Relaxed structures from a DFT study of cyclo[C(CC)CHCH(O)CHCH] adsorbed on Ru(10-11)

They can include metastable forms and reference structures, such as a clean host or a free molecule. Learned potentials proposed many of the starting structures, and made any amorphous part.

A slab (C7H4ORu56), relaxed in rev-vdW-DF2 with the first 28 atoms held:
68
Lattice="9.7555 0 0 -4.8777 9.4871 0 0 0 22.5" pbc="T T F"
Ru 3.493 0 6
Ru 8.371 1.355 6
Ru 3.493 2.711 6
Ru -1.385 4.066 6
Ru 3.493 5.421 6
Ru -1.385 6.777 6
Ru 3.493 8.132 6
Ru 0.866 0 6.343
Ru 5.743 1.355 6.343
Ru 0.866 2.711 6.343
Ru 5.744 4.066 6.343
Ru 0.866 5.421 6.343
Ru 5.744 6.777 6.343
Ru 0.866 8.132 6.343
Ru 7.241 0 8.058
Ru 2.363 1.355 8.058
Ru 7.241 2.711 8.058
Ru 2.363 4.066 8.058
Ru -2.515 5.421 8.058
Ru 2.363 6.777 8.058
Ru -2.515 8.132 8.058
Ru 4.614 0 8.401
Ru -0.264 1.355 8.401
Ru 4.614 2.711 8.401
Ru -0.264 4.066 8.401
Ru 4.614 5.421 8.401
Ru -0.264 6.777 8.401
Ru 4.614 8.132 8.401
Ru 1.24 2.731 10.146
Ru 6.104 4.073 10.126
Ru 1.214 5.427 10.147
Ru 6.103 6.777 10.141
Ru 1.237 8.133 10.138
Ru -3.654 9.486 10.146
Ru 6.106 1.359 10.18
Ru 3.466 1.373 10.449
Ru -1.389 2.7 10.49
Ru 3.501 4.078 10.471
Ru -1.408 5.441 10.488
Ru 3.475 6.788 10.502
Ru -1.395 8.134 10.472
Ru 3.508 9.484 10.486
Ru 0.105 4.098 12.145
Ru 5.005 5.412 12.135
Ru 0.154 6.784 12.135
Ru 4.981 0.029 12.186
Ru 0.103 1.395 12.152
Ru 5.041 2.681 12.211
Ru 4.967 8.085 12.178
Ru 7.214 4.064 12.411
Ru 2.338 5.426 12.414
Ru -2.501 6.731 12.414
Ru 7.275 1.405 12.508
Ru 2.354 2.826 12.47
Ru 2.329 8.108 12.501
Ru -2.534 9.432 12.487
C 3.892 1.352 13.382
O 7.711 0.013 13.98
C 2.658 1.474 13.999
C 0.145 1.174 14.287
C 4.986 8.266 14.339
C 1.536 0.667 14.405
C -3.365 8.704 14.481
C 8.996 -0.001 14.658
H -0.06 2.135 14.772
H 4.704 7.328 14.829
H -2.584 8.106 14.958
H 8.724 0.02 15.736

A slab (C7H4ORu56), relaxed in rev-vdW-DF2 with the first 28 atoms held:
68
Lattice="9.7555 0 0 -4.8777 9.4871 0 0 0 22.5" pbc="T T F"
Ru 3.493 0 6
Ru 8.371 1.355 6
Ru 3.493 2.711 6
Ru -1.385 4.066 6
Ru 3.493 5.421 6
Ru -1.385 6.777 6
Ru 3.493 8.132 6
Ru 0.866 0 6.343
Ru 5.743 1.355 6.343
Ru 0.866 2.711 6.343
Ru 5.744 4.066 6.343
Ru 0.866 5.421 6.343
Ru 5.744 6.777 6.343
Ru 0.866 8.132 6.343
Ru 7.241 0 8.058
Ru 2.363 1.355 8.058
Ru 7.241 2.711 8.058
Ru 2.363 4.066 8.058
Ru -2.515 5.421 8.058
Ru 2.363 6.777 8.058
Ru -2.515 8.132 8.058
Ru 4.614 0 8.401
Ru -0.264 1.355 8.401
Ru 4.614 2.711 8.401
Ru -0.264 4.066 8.401
Ru 4.614 5.421 8.401
Ru -0.264 6.777 8.401
Ru 4.614 8.132 8.401
Ru 6.087 1.357 10.1
Ru 1.238 2.733 10.141
Ru 1.22 5.429 10.123
Ru 1.211 8.143 10.149
Ru -3.643 9.486 10.148
Ru 6.091 4.065 10.15
Ru 6.117 6.772 10.182
Ru 3.476 1.369 10.466
Ru 8.337 2.722 10.457
Ru 3.472 4.072 10.492
Ru -1.409 5.404 10.505
Ru 3.493 6.79 10.491
Ru -1.434 8.121 10.5
Ru 3.478 9.478 10.47
Ru 5.023 0.009 12.142
Ru 0.109 1.355 12.094
Ru 5.041 2.683 12.135
Ru 0.117 6.774 12.137
Ru 4.975 8.163 12.144
Ru 0.127 4.076 12.216
Ru 5.017 5.388 12.168
Ru 2.413 2.756 12.431
Ru 2.326 5.424 12.409
Ru 2.32 8.112 12.411
Ru 2.438 0.065 12.529
Ru 7.251 4.072 12.504
Ru -2.502 6.795 12.535
Ru 7.204 1.305 12.55
C -1.055 2.814 13.379
C 8.762 1.524 13.921
C 0.087 0.614 14.205
C 4.872 8.619 14.255
O -3.09 6.881 14.387
C 1.505 0.97 14.451
H 3.94 8.206 14.671
C -2.618 9.271 14.688
H 1.804 1.983 14.753
C -3.575 8.106 14.903
H -1.644 9.275 15.183
H -3.73 7.936 15.993

A slab (C7H4ORu56), relaxed in rev-vdW-DF2 with the first 28 atoms held:
68
Lattice="9.7555 0 0 -4.8777 9.4871 0 0 0 22.5" pbc="T T F"
Ru 3.493 0 6
Ru 8.371 1.355 6
Ru 3.493 2.711 6
Ru -1.385 4.066 6
Ru 3.493 5.421 6
Ru -1.385 6.777 6
Ru 3.493 8.132 6
Ru 0.866 0 6.343
Ru 5.743 1.355 6.343
Ru 0.866 2.711 6.343
Ru 5.744 4.066 6.343
Ru 0.866 5.421 6.343
Ru 5.744 6.777 6.343
Ru 0.866 8.132 6.343
Ru 7.241 0 8.058
Ru 2.363 1.355 8.058
Ru 7.241 2.711 8.058
Ru 2.363 4.066 8.058
Ru -2.515 5.421 8.058
Ru 2.363 6.777 8.058
Ru -2.515 8.132 8.058
Ru 4.614 0 8.401
Ru -0.264 1.355 8.401
Ru 4.614 2.711 8.401
Ru -0.264 4.066 8.401
Ru 4.614 5.421 8.401
Ru -0.264 6.777 8.401
Ru 4.614 8.132 8.401
Ru 1.223 0.002 10.131
Ru 6.123 1.349 10.134
Ru 1.219 2.706 10.146
Ru 6.095 6.797 10.123
Ru 6.121 4.106 10.158
Ru 1.207 5.431 10.151
Ru 1.223 8.127 10.163
Ru 3.49 1.348 10.479
Ru 8.343 2.727 10.471
Ru 3.475 4.06 10.478
Ru -1.404 5.465 10.474
Ru 3.456 6.774 10.475
Ru -1.407 8.155 10.527
Ru 3.487 9.474 10.463
Ru 0.137 1.342 12.128
Ru 5.014 2.743 12.098
Ru 0.133 4.058 12.123
Ru 5.013 5.468 12.137
Ru 5.04 8.15 12.126
Ru 0.102 6.749 12.186
Ru 0.15 9.448 12.232
Ru 2.335 2.736 12.415
Ru 2.361 5.407 12.415
Ru 2.406 8.081 12.437
Ru 7.266 1.349 12.479
Ru 7.259 4.1 12.505
Ru -2.558 6.762 12.521
Ru 2.356 0.042 12.6
C 6.373 2.893 13.787
C 5.7 1.749 13.964
O -1.067 6.814 13.958
C 4.765 0.731 14.294
C 0.269 8.83 14.344
C 3.288 0.831 14.468
C -2.104 8.983 14.639
H 1.265 8.543 14.708
C -0.935 8.005 14.756
H 2.83 1.728 14.9
H -3.015 8.781 15.205
H -0.836 7.649 15.802

A slab (C7H4ORu56), relaxed in rev-vdW-DF2 with the first 28 atoms held:
68
Lattice="9.7555 0 0 -4.8777 9.4871 0 0 0 22.5" pbc="T T F"
Ru 3.493 0 6
Ru 8.371 1.355 6
Ru 3.493 2.711 6
Ru -1.385 4.066 6
Ru 3.493 5.421 6
Ru -1.385 6.777 6
Ru 3.493 8.132 6
Ru 0.866 0 6.343
Ru 5.743 1.355 6.343
Ru 0.866 2.711 6.343
Ru 5.744 4.066 6.343
Ru 0.866 5.421 6.343
Ru 5.744 6.777 6.343
Ru 0.866 8.132 6.343
Ru 7.241 0 8.058
Ru 2.363 1.355 8.058
Ru 7.241 2.711 8.058
Ru 2.363 4.066 8.058
Ru -2.515 5.421 8.058
Ru 2.363 6.777 8.058
Ru -2.515 8.132 8.058
Ru 4.614 0 8.401
Ru -0.264 1.355 8.401
Ru 4.614 2.711 8.401
Ru -0.264 4.066 8.401
Ru 4.614 5.421 8.401
Ru -0.264 6.777 8.401
Ru 4.614 8.132 8.401
Ru 1.207 0.007 10.085
Ru 1.221 2.708 10.147
Ru 6.101 4.073 10.132
Ru 6.096 6.787 10.144
Ru 6.111 1.368 10.156
Ru 1.23 5.41 10.168
Ru 1.233 8.141 10.164
Ru 3.468 1.356 10.471
Ru 8.347 2.712 10.48
Ru 3.473 4.057 10.502
Ru -1.382 5.436 10.489
Ru 3.457 6.771 10.477
Ru -1.393 8.136 10.489
Ru 3.473 9.486 10.47
Ru 0.155 1.347 12.126
Ru 5.011 5.422 12.133
Ru 5.039 8.152 12.125
Ru 5.011 2.716 12.223
Ru 0.124 4.039 12.158
Ru 0.089 6.811 12.17
Ru 0.187 9.478 12.189
Ru 7.298 1.377 12.435
Ru 7.215 4.068 12.419
Ru -2.557 6.762 12.403
Ru 2.364 2.77 12.501
Ru 2.343 5.411 12.501
Ru 2.448 8.114 12.465
Ru -2.551 9.444 12.511
C 3.742 1.514 13.374
C 3.789 0.216 13.903
O 2.438 6.755 14.081
C 0.024 7.378 14.268
C -0.033 8.874 14.376
H -0.87 6.878 14.682
C 1.325 6.995 15.005
C 1.014 9.306 15.308
H 6.031 0.864 15.592
H 1.229 6.085 15.618
C 1.719 8.244 15.752
H 2.568 8.273 16.435

A slab (C7H4ORu56), relaxed in rev-vdW-DF2 with the first 28 atoms held:
68
Lattice="9.7555 0 0 -4.8777 9.4871 0 0 0 22.5" pbc="T T F"
Ru 3.493 0 6
Ru 8.371 1.355 6
Ru 3.493 2.711 6
Ru -1.385 4.066 6
Ru 3.493 5.421 6
Ru -1.385 6.777 6
Ru 3.493 8.132 6
Ru 0.866 0 6.343
Ru 5.743 1.355 6.343
Ru 0.866 2.711 6.343
Ru 5.744 4.066 6.343
Ru 0.866 5.421 6.343
Ru 5.744 6.777 6.343
Ru 0.866 8.132 6.343
Ru 7.241 0 8.058
Ru 2.363 1.355 8.058
Ru 7.241 2.711 8.058
Ru 2.363 4.066 8.058
Ru -2.515 5.421 8.058
Ru 2.363 6.777 8.058
Ru -2.515 8.132 8.058
Ru 4.614 0 8.401
Ru -0.264 1.355 8.401
Ru 4.614 2.711 8.401
Ru -0.264 4.066 8.401
Ru 4.614 5.421 8.401
Ru -0.264 6.777 8.401
Ru 4.614 8.132 8.401
Ru 6.091 1.376 10.145
Ru 1.227 2.704 10.139
Ru 6.108 4.08 10.127
Ru -3.653 9.483 10.13
Ru 1.233 5.433 10.151
Ru 6.097 6.766 10.157
Ru 1.217 8.141 10.156
Ru 8.349 0.025 10.494
Ru 3.466 1.352 10.472
Ru 8.348 2.714 10.466
Ru 3.488 4.095 10.473
Ru -1.404 5.428 10.487
Ru 3.484 6.787 10.492
Ru -1.412 8.129 10.486
Ru 5.007 0.013 12.142
Ru 4.993 2.696 12.127
Ru 0.149 6.802 12.142
Ru 5.007 8.15 12.144
Ru 0.128 1.358 12.209
Ru 0.168 4.073 12.195
Ru 4.985 5.452 12.153
Ru 2.336 0.053 12.412
Ru 2.398 2.711 12.422
Ru 2.356 5.438 12.437
Ru 2.336 8.148 12.416
Ru 7.239 1.306 12.5
Ru -2.461 6.85 12.546
Ru 7.19 4.086 12.568
C -1.089 2.518 13.384
C -0.887 3.796 13.919
O 4.646 5.841 14.073
C -1.805 4.734 14.49
C -1.63 6.204 14.504
C 6.563 4.408 14.678
C -2.922 6.796 14.67
H -0.679 6.667 14.783
C 5.787 5.701 14.917
H 6.216 3.463 15.098
H -3.075 7.78 15.115
H 5.412 5.75 15.961
